Relaxed structures from a DFT study of Mg substituting for Sc at the Σ5 (210)[001] symmetric tilt grain boundary in L12 Al3Sc

They can include metastable forms and reference structures, such as a clean host or a free molecule. Learned potentials proposed many of the starting structures, and made any amorphous part.

A bicrystal and its third vector (Al126MgSc41), relaxed in r2SCAN:
168
Lattice="12.2598 0 0 0 9.1379 0.0109 -0.0001 0.0314 26.3636" pbc="T T T"
Al 2.042 1.534 0.21
Al 6.129 1.534 0.209
Al 10.217 1.534 0.21
Sc 0 8.476 0.871
Sc 4.086 8.476 0.867
Sc 8.173 8.476 0.867
Al 2.043 4.006 1.259
Al 6.129 4.004 1.258
Al 10.216 4.006 1.259
Al 0 2.269 1.923
Al 4.086 2.267 1.922
Al 8.173 2.267 1.922
Al 2.043 6.925 2.252
Al 6.129 6.928 2.251
Al 10.215 6.925 2.252
Al 2.043 0.459 2.859
Al 6.129 0.461 2.856
Al 10.216 0.459 2.859
Sc 0 5.025 2.964
Sc 4.088 5.026 2.958
Sc 8.171 5.026 2.958
Al 0 7.794 3.825
Al 4.086 7.794 3.825
Al 8.173 7.794 3.825
Al 2.044 3.202 3.876
Al 6.129 3.2 3.873
Al 10.215 3.202 3.876
Sc 0 1.386 4.741
Sc 4.087 1.388 4.738
Sc 8.172 1.388 4.738
Al 2.044 5.926 4.804
Al 6.129 5.928 4.805
Al 10.214 5.926 4.804
Al 2.045 8.686 5.641
Al 6.129 8.687 5.641
Al 10.214 8.686 5.641
Al 0 4.118 5.694
Al 4.084 4.119 5.692
Al 8.175 4.119 5.692
Al 2.046 2.289 6.589
Al 6.129 2.291 6.588
Al 10.213 2.289 6.589
Sc 0 6.86 6.59
Sc 4.083 6.859 6.596
Sc 8.176 6.859 6.596
Al 0 0.458 7.494
Al 4.082 0.462 7.491
Al 8.177 0.462 7.491
Al 2.041 5.025 7.541
Al 6.129 5.04 7.542
Al 10.218 5.025 7.541
Sc 0 3.186 8.432
Sc 4.094 3.194 8.437
Sc 8.165 3.194 8.437
Al 2.04 7.79 8.392
Al 6.13 7.798 8.381
Al 10.219 7.79 8.392
Al 2.04 1.381 9.301
Al 6.129 1.38 9.303
Al 10.219 1.381 9.301
Al 0 5.907 9.385
Al 4.085 5.93 9.363
Al 8.174 5.93 9.363
Sc 0 8.694 10.232
Sc 4.076 8.705 10.234
Sc 8.183 8.705 10.234
Al 2.04 4.125 10.314
Al 6.13 4.135 10.319
Al 10.219 4.125 10.314
Al 6.13 6.812 10.93
Al 2.036 6.78 10.951
Al 10.223 6.78 10.951
Al 0 2.339 11.254
Al 4.091 2.337 11.254
Al 8.168 2.337 11.254
Al 2.032 0.627 11.926
Al 6.129 0.603 11.915
Al 10.227 0.627 11.926
Sc 4.107 5.261 12.31
Sc 8.152 5.261 12.31
Mg -0.001 5.265 12.39
Al 2.056 3.091 12.979
Al 6.13 3.077 12.972
Al 10.203 3.091 12.979
Al 2.084 7.696 13.402
Al 6.129 7.656 13.387
Al 10.174 7.697 13.402
Sc -0.001 0.735 14.049
Sc 4.105 0.742 14.054
Sc 8.154 0.742 14.054
Al 2.056 5.229 14.426
Al 6.129 5.186 14.445
Al 10.203 5.229 14.426
Al 4.103 6.946 15.111
Al 8.156 6.946 15.111
Al -0.001 6.965 15.087
Al 2.043 2.279 15.435
Al 6.129 2.291 15.441
Al 10.216 2.279 15.435
Al 2.044 8.759 16.047
Al 6.129 8.752 16.045
Al 10.214 8.759 16.047
Sc -0.001 4.192 16.117
Sc 4.086 4.187 16.147
Sc 8.172 4.187 16.148
Al -0.001 1.42 17.005
Al 4.085 1.419 17.009
Al 8.174 1.419 17.009
Al 2.039 6.01 17.055
Al 6.129 6.013 17.059
Al 10.219 6.01 17.055
Sc -0.001 7.828 17.927
Sc 4.084 7.826 17.921
Sc 8.174 7.826 17.921
Al 2.039 3.287 17.98
Al 6.129 3.292 17.991
Al 10.219 3.287 17.98
Al 2.042 0.529 18.818
Al 6.129 0.526 18.82
Al 10.217 0.529 18.818
Al -0.001 5.096 18.869
Al 4.083 5.098 18.877
Al 8.175 5.098 18.877
Sc -0.001 2.356 19.772
Sc 4.085 2.356 19.772
Sc 8.173 2.356 19.772
Al 2.043 6.923 19.773
Al 6.129 6.922 19.773
Al 10.216 6.923 19.773
Al 2.042 4.183 20.725
Al 6.129 4.183 20.728
Al 10.216 4.183 20.725
Al -0.001 8.751 20.67
Al 4.086 8.751 20.669
Al 8.173 8.751 20.669
Al 2.042 1.425 21.56
Al 6.129 1.424 21.559
Al 10.216 1.425 21.56
Sc -0.001 6.022 21.624
Sc 4.085 6.021 21.628
Sc 8.173 6.021 21.628
Al -0.001 3.291 22.539
Al 4.085 3.29 22.54
Al 8.174 3.29 22.54
Al 2.042 7.835 22.488
Al 6.129 7.834 22.488
Al 10.216 7.835 22.488
Sc -0.001 0.521 23.401
Sc 4.086 0.521 23.399
Sc 8.173 0.521 23.399
Al 2.043 5.094 23.507
Al 6.129 5.094 23.508
Al 10.215 5.094 23.507
Al 2.042 2.421 24.113
Al 6.129 2.42 24.111
Al 10.216 2.421 24.113
Al -0.001 6.903 24.443
Al 4.086 6.902 24.442
Al 8.173 6.902 24.442
Al 2.042 8.638 25.103
Al 6.129 8.639 25.102
Al 10.217 8.638 25.103
Sc -0.001 3.973 25.494
Sc 4.086 3.97 25.495
Sc 8.173 3.97 25.495
Al 2.043 6.167 26.154
Al 6.129 6.167 26.155
Al 10.215 6.167 26.154
